Relaxed structures: amorphous Al47Si35Sc18 oxide

A learned potential made each cell by melting and quenching, and set its density. DFT then relaxed only the atoms.

A cell of the glass (Al14O50Sc6Si10), relaxed in r2SCAN:
80
Lattice="10.0716 0 0 0 10.0716 0 0 0 10.0716" pbc="T T T"
Al 6.271 8.349 0.244
Al 2.376 3.092 0.331
O 9.518 7.155 0.693
O 2.647 1.475 0.93
O 3.605 7.015 1.003
O 7.575 9.259 0.975
O 7.553 5.045 1.096
Sc 9.511 9.381 1.127
O 9.649 1.516 1.184
O 6.005 2.248 1.364
O 2.226 4.203 1.62
Al 8.94 5.995 1.878
O 5.79 7.83 1.914
Si 4.523 6.901 2.335
Al 2.229 0.861 2.507
Sc 6.446 3.651 2.477
O 1.455 9.338 2.485
O 9.901 4.735 2.616
Si 1.435 4.939 2.778
Al 9.325 1.625 2.908
O 4.874 5.401 2.876
O 1.604 6.514 2.885
O 8.245 7.147 3.012
Sc 7.147 9.035 3.026
O 8.849 10.004 3.053
O 3.849 0.715 3.153
O 8.112 2.738 3.544
Al 2.044 8.032 3.484
O 0.948 1.82 3.599
O 3.868 7.787 3.606
O 5.271 2.859 4.036
O 2.092 4.271 4.212
Si 4.818 1.301 4.277
O 6.076 0.249 4.554
O 7.427 5.203 4.577
Si 8.014 6.716 4.583
Sc 4.179 4.529 4.727
Al 1.138 2.959 4.962
O 6.93 7.91 4.951
Al 8.113 3.655 5.062
O 9.384 6.858 5.348
O 2.081 7.864 5.31
Al 3.855 7.634 5.486
O 3.867 1.321 5.586
O 9.76 3.657 5.7
O 4.38 6.048 5.767
Al 6.428 9.25 6.008
Al 0.599 7.531 6.289
O 7.149 3.1 6.388
O 1.824 2.611 6.558
O 4.752 8.802 6.578
O 0.213 9.217 6.638
Si 3.35 2.087 6.904
O 4.194 3.505 6.929
O 7.669 9.637 7.155
O 0.662 6.165 7.51
Sc 0.234 4.138 7.652
Si 9.155 9.365 7.762
Si 7.127 2.88 7.959
O 3.483 0.984 8.085
Al 4.021 9.355 8.184
Al 4.589 4.368 8.426
O 6.13 1.825 8.543
O 8.676 2.828 8.478
O 9.218 7.92 8.501
O 6.491 4.388 8.663
O 3.914 5.886 8.724
O 2.821 8.236 8.724
O 9.6 0.26 9.025
O 8.938 5.382 8.991
Si 10.047 6.68 9.16
O 1.001 3.075 9.259
O 6.674 6.893 9.445
O 5.147 9.45 9.545
Al 9.751 1.918 9.569
O 3.931 3.302 9.621
Si 7.385 5.486 9.587
Si 2.965 6.857 9.565
O 1.459 6.294 9.784
Sc 4.847 1.481 10.067

A cell of the glass (Al15O52Sc5Si11), relaxed in r2SCAN:
83
Lattice="10.2011 0 0 0 10.2011 0 0 0 10.2011" pbc="T T T"
O 4.91 9.479 0.127
O 0.64 0.718 0.181
O 4.272 6.487 0.405
O 7.09 7.541 0.388
Sc 8.752 9.765 0.36
O 9.484 3.653 0.541
Si 3.579 5.02 0.507
O 2.032 4.937 0.985
O 5.594 1.684 1.238
O 2.83 1.858 1.196
Si 1.364 1.352 1.58
Sc 7.471 2.781 1.566
Al 0.523 4.369 1.567
O 8.479 1.005 1.845
O 4.394 4.223 1.81
Sc 7.882 6.658 2.019
O 8.734 8.706 1.988
Al 4.206 2.419 2.115
O 7.077 4.7 2.144
O 0.639 2.677 2.449
O 9.93 5.725 2.406
O 1.374 0.405 2.918
Al 5.538 5.183 2.908
O 6.013 6.914 2.883
Al 8.313 9.987 3.133
O 1.142 7.848 3.327
O 3.959 8.856 3.597
Si 0.075 6.736 3.679
O 7.201 2.474 3.791
Al 2.248 9.123 3.755
O 6.675 9.775 3.812
O 4.251 2.011 3.85
Al 5.556 8.31 3.889
O 8.728 7.224 4.047
Al 0.342 1.84 4.101
O 4.779 4.764 4.411
O 9.384 0.441 4.504
Sc 5.998 1.159 4.938
O 0.497 5.843 4.947
O 7.663 4.933 4.98
Si 7.776 3.358 5.07
Al 3.275 2.065 5.342
O 1.548 2.27 5.307
O 9.363 2.876 5.27
Al 7.748 6.597 5.396
O 6.273 7.603 5.426
O 2.021 9.626 5.406
Si 4.247 4.872 5.918
O 2.879 5.752 5.926
Si 9.151 0.184 6.163
O 4.117 0.716 6.16
O 6.705 2.787 6.198
Si 1.325 5.755 6.339
O 9.609 8.866 6.285
O 7.616 0.489 6.53
O 3.863 3.345 6.517
Si 3.09 9.619 6.611
O 3.981 8.321 6.73
Al 0.378 2.842 6.878
O 5.26 5.573 6.918
Al 5.314 7.308 6.905
O 0.895 4.458 7.1
O 8.378 6.808 7.068
O 10.146 0.997 7.225
O 0.909 7.026 7.301
Si 9.688 7.75 7.424
Sc 7.146 2.002 8.032
O 2.337 9.829 8.033
O 9.033 3.13 8.064
O 1.922 2.322 8.187
Al 3.617 2.843 8.32
O 6.071 7.603 8.441
Al 1.247 0.794 8.612
O 4.978 1.658 8.802
Al 7.71 7.079 8.932
O 9.168 8.307 8.888
Si 8.63 4.006 9.394
O 3.817 4.163 9.383
O 8.476 5.585 9.376
O 7.14 0.503 9.588
O 7.213 3.237 9.723
Si 5.552 0.72 10.06
Al 5.356 7.784 10.107

A cell of the glass (Al14O52Sc6Si11), relaxed in r2SCAN:
83
Lattice="10.2139 0 0 0 10.2139 0 0 0 10.2139" pbc="T T T"
O 6.572 5.285 0.141
Si 2.33 10.005 0.489
O 6.804 0.256 0.604
Al 1.439 5.047 0.563
O 2.622 6.339 0.565
O 5.73 7.679 0.6
Al 3.612 2.543 0.898
O 3.563 0.755 1.072
Si 7.475 1.705 1.059
O 2.181 3.54 1.267
Si 6.525 6.376 1.325
O 0.018 5.164 1.542
O 1.453 9.358 1.623
Sc 5.165 9.537 1.567
O 6.375 2.651 1.795
O 7.874 7.075 1.898
O 8.739 1.261 1.957
O 5.692 5.845 2.634
O 4.016 2.816 2.672
Si 9.592 4.571 2.875
O 8.014 4.508 3.014
Si 5.517 2.387 3.134
O 0.045 3.051 3.081
Al 2.409 3.546 3.103
O 4.457 8.651 3.198
O 5.762 0.792 3.303
Si 9.541 1.593 3.341
Si 8.303 7.716 3.345
Al 0.941 9.122 3.278
O 9.852 8.009 3.402
O 2.564 5.257 3.563
Sc 4.037 6.568 3.615
O 7.416 9.035 3.566
O 0.414 0.519 3.725
Al 6.725 5.122 4.198
O 0.015 5.317 4.247
O 2.259 8.441 4.273
Al 7.088 0.262 4.385
O 5.95 3.272 4.408
O 8.324 1.597 4.47
O 7.879 6.642 4.524
Si 3.615 9.299 4.536
O 3.383 0.664 4.588
O 2.033 3.204 4.81
O 5.154 5.783 5.06
Al 1.575 4.896 5.152
Al 9.067 5.674 5.563
O 7.793 4.479 5.706
O 4.454 8.839 5.853
O 6.587 0.573 6.031
Sc 7.144 2.672 5.996
Sc 2.753 1.782 6.084
O 2.378 6.024 6.311
O 0.28 4.733 6.606
Sc 4.342 5.59 6.855
Al 5.285 9.957 6.928
O 1.375 0.744 6.967
O 3.76 3.695 7.049
O 9.257 6.766 7.038
O 4.315 1.121 7.427
Al 1.098 6.214 7.588
O 6.481 6.297 7.67
O 6.38 3.196 7.842
Al 4.696 2.68 8.122
Si 8.064 6.371 8.091
Al 10.054 4.006 8.19
Si 0.513 0.858 8.309
O 10.126 2.357 8.348
O 6.042 9.106 8.295
O 9.444 10.092 8.483
O 8.483 4.829 8.579
O 4.179 6.834 8.645
O 1.632 7.544 8.563
O 1.006 5.001 9.029
Al 5.839 7.44 8.961
O 7.917 7.506 9.239
Al 7.066 3.923 9.349
Sc 7.831 9.501 9.258
Si 2.886 7.346 9.547
O 1.53 0.647 9.606
O 4.556 2.998 9.793
O 7.892 2.554 10.003
O 3.347 8.83 10.126

A cell of the glass (Al15O52Sc5Si11), relaxed in r2SCAN:
83
Lattice="10.2011 0 0 0 10.2011 0 0 0 10.2011" pbc="T T T"
Sc 0.461 2.348 0.033
Al 7.289 3.794 0.113
Al 8.244 9.554 0.059
Si 5.097 6.182 0.234
O 3.833 5.193 0.486
Si 10.009 5.323 0.588
O 8.976 4.045 0.679
O 4.167 0.653 0.782
O 2.126 9.006 0.789
O 9.048 0.951 0.913
Si 2.827 4.007 0.895
O 1.25 4.515 0.919
O 6.226 2.756 1.108
Al 5.909 0.736 1.193
O 5.349 7.097 1.553
O 6.85 9.323 1.575
Al 2.677 0.115 1.66
O 9.84 6.483 1.665
O 1.196 1.198 1.801
Si 9.885 0.69 2.308
O 3.507 3.426 2.336
Si 6.285 8.064 2.492
Al 5.322 2.906 2.614
O 9.719 9.322 2.646
Al 9.299 7.648 2.818
O 5.507 1.166 2.904
O 7.56 7.201 3.017
O 2.937 9.947 3.368
O 9.441 1.693 3.537
O 5.835 4.148 3.711
O 5.441 8.635 3.8
O 1.152 3.427 3.916
Al 2.823 3.296 4.022
Al 4.619 0.306 4.22
O 2.365 7.382 4.354
Si 10.019 2.829 4.592
O 9.519 7.3 4.579
Si 2.375 8.97 4.598
O 3.843 2.021 4.693
O 3.461 4.828 4.803
O 8.997 4.086 4.949
Sc 7.969 5.817 4.928
Si 5.12 4.724 5.051
O 5.767 6.223 5.215
O 0.909 9.378 5.219
O 8.333 9.554 5.278
Al 4.928 7.88 5.507
O 3.731 9.33 5.488
O 5.844 0.69 5.561
Al 2.445 6.142 5.614
Si 9.671 8.623 5.577
O 0.207 2.199 6.039
Si 7.029 9.938 6.183
O 5.329 3.75 6.293
Al 4.573 2.153 6.405
O 1.113 5.44 6.427
O 3.672 7.015 6.631
O 6.269 8.502 6.607
O 8.037 5.827 6.89
O 9.571 8.132 7.074
O 2.954 2.081 7.201
Sc 9.799 4.657 7.242
O 7.641 0.595 7.419
Al 1.22 2.03 7.449
O 5.292 1.657 8.039
Sc 6.807 6.961 8.109
Al 3.296 7.752 8.233
Si 6.842 1.5 8.5
O 0.378 3.241 8.455
O 3.281 9.471 8.526
O 1.558 7.675 8.604
Al 9.913 7.615 8.703
O 7.536 2.901 8.825
O 1.261 0.882 8.886
Sc 3.53 1.144 9.021
O 4.77 7.056 9.086
O 9.827 5.891 9.245
O 7.779 8.02 9.299
Al 1.504 9.312 9.429
O 9.903 9.071 9.72
O 6.835 0.515 9.813
O 6.441 5.352 9.984
O 2.656 2.759 10.118

A cell of the glass (Al14O50Sc6Si10), relaxed in r2SCAN:
80
Lattice="10.0716 0 0 0 10.0716 0 0 0 10.0716" pbc="T T T"
Sc 0.146 9.956 0.007
O 6.589 1.342 0.188
O 4.056 6.641 0.244
O 1.538 1.437 0.362
Al 7.109 2.972 0.437
Al 2.851 7.986 0.384
Al 5.766 7.105 0.491
O 5.603 8.829 0.492
Al 2.923 5.349 0.902
Al 3.07 0.943 0.989
Si 0.069 6.631 0.993
O 1.728 6.715 0.979
O 9.267 0.944 1.218
Sc 0.059 2.632 1.162
O 9.718 8.075 1.635
O 2.844 9.283 1.587
O 9.822 5.291 1.795
O 6.358 6.46 1.919
O 3.952 2.01 1.997
O 7.465 3.393 2.085
O 3.442 4.603 2.32
Si 3.896 3.239 3.047
O 7.466 8.936 3.065
O 0.392 3.037 3.217
Al 6.849 7.305 3.282
O 1.561 0.681 3.386
Al 9.316 8.321 3.433
Al 2.404 9.247 3.36
Si 6.924 3.178 3.596
O 5.344 3.481 3.745
Sc 9.556 4.86 3.701
O 8.455 6.76 3.927
O 1.14 7.978 3.86
O 7.286 1.718 4.119
Si 1.392 2.098 4.13
O 2.833 2.865 4.23
Al 7.507 0.063 4.326
O 3.81 9.057 4.277
O 7.744 4.279 4.544
O 6.004 7.141 4.867
O 9.072 9.452 4.879
O 0.403 5.788 5.19
Si 1.441 7.02 5.228
O 2.942 6.431 5.287
Al 4.912 8.457 5.399
O 0.805 1.934 5.617
O 6.228 9.74 5.636
Sc 7.48 5.964 5.747
O 1.202 8.171 6.455
Al 3.82 6.202 6.791
O 7.988 1.07 6.949
Sc 9.393 9.434 6.885
Si 6.441 0.641 6.965
O 8.413 7.277 7.043
O 4.074 8.005 6.966
O 2.807 0.488 7.125
O 5.428 1.868 7.101
Al 1.469 1.781 7.206
O 5.438 5.558 7.189
Al 2.546 8.844 7.433
O 7.743 4.592 7.452
Sc 8.858 2.824 7.82
O 0.646 3.519 7.771
O 2.645 5.49 7.84
O 2.891 2.83 7.917
O 0.241 0.792 8.034
Al 3.987 1.5 7.962
O 6.103 9.736 8.221
Si 2.016 4.144 8.409
Si 6.475 5.079 8.35
Si 8.437 7.315 8.667
O 8.772 8.874 8.902
O 6.92 6.606 9.13
O 2.073 8.694 9.103
O 6.078 4.109 9.547
O 9.538 6.493 9.539
O 4.178 0.753 9.587
O 8.697 3.082 9.709
Si 5.744 0.117 9.757
O 1.988 4.227 10.014

A cell of the glass (Al15O52Sc5Si11), relaxed in r2SCAN:
83
Lattice="10.2011 0 0 0 10.2011 0 0 0 10.2011" pbc="T T T"
Sc 9.434 2.776 0.023
O 5.795 4.901 0.111
Si 4.251 5.137 0.429
O 6.349 7.557 0.352
O 8.867 5.14 0.48
O 8.531 9.612 0.8
O 0.351 1.197 0.928
Si 1.969 0.778 0.997
Si 10.181 5.955 1.067
Sc 4.434 8.297 1.156
O 2.137 9.3 1.208
O 8.051 2.279 1.617
O 9.864 7.37 1.876
O 3.853 5.257 1.994
O 0.854 4.995 2.056
Sc 7.545 8.002 2.109
O 2.501 1.505 2.34
Al 1.095 8.358 2.29
Sc 9.135 0.674 2.45
O 5.52 2.86 2.653
Si 7.099 2.778 2.837
Al 2.348 5.323 2.892
O 5.46 8.425 2.951
O 7.38 6.394 3.109
O 2.204 7.229 3.212
O 0.671 9.714 3.393
O 8.255 9.293 3.479
Al 1.72 2.34 3.621
O 7.768 4.045 3.612
O 10.179 2.292 3.679
O 2.762 3.786 3.859
Al 4.561 3.519 3.967
O 7.405 1.669 4.054
Si 6.976 5.502 4.407
O 5.48 4.848 4.58
Al 5.586 8.293 4.716
Si 0.769 10.197 4.949
Al 2.364 7.551 4.968
O 1.979 1.137 5.139
Sc 8.961 3.16 5.138
Al 8.223 9.42 5.225
O 4.658 2.061 5.251
Al 6.294 1.341 5.41
O 6.638 7.027 5.413
O 9.538 0.427 5.538
O 1.844 5.987 5.455
O 3.922 8.209 5.503
O 6.438 9.771 5.462
O 8.073 5.127 5.672
O 1.231 8.795 5.716
O 0.317 3.902 6.147
Al 3.314 1.531 6.348
O 8.827 8.22 6.339
Si 0.955 5.283 6.613
Al 8.069 6.628 6.626
O 7.326 2.105 6.665
O 10.087 6.388 7.198
Al 0.264 8.2 7.292
Al 3.775 8.595 7.294
O 3.798 0.171 7.41
O 2.894 2.71 7.51
O 2.039 5.109 7.921
O 2.209 7.887 7.859
O 5.143 7.851 8.017
Si 7.194 2.136 8.31
O 7.365 6.475 8.379
O 5.713 1.746 8.737
Si 2.272 3.574 8.7
O 7.353 9.121 8.66
O 9.978 9.204 8.654
O 7.78 3.55 8.906
Si 6.44 7.822 8.946
O 8.434 1.213 9.011
Al 2.243 6.581 9.042
Al 4.29 0.782 9.138
O 0.803 3.256 9.239
Si 8.659 9.777 9.385
Al 7.379 5.12 9.652
O 3.324 4.05 9.84
O 2.775 1.268 9.888
O 0.894 6.466 10.055
O 3.69 6.616 10.061
O 4.729 9.654 10.141
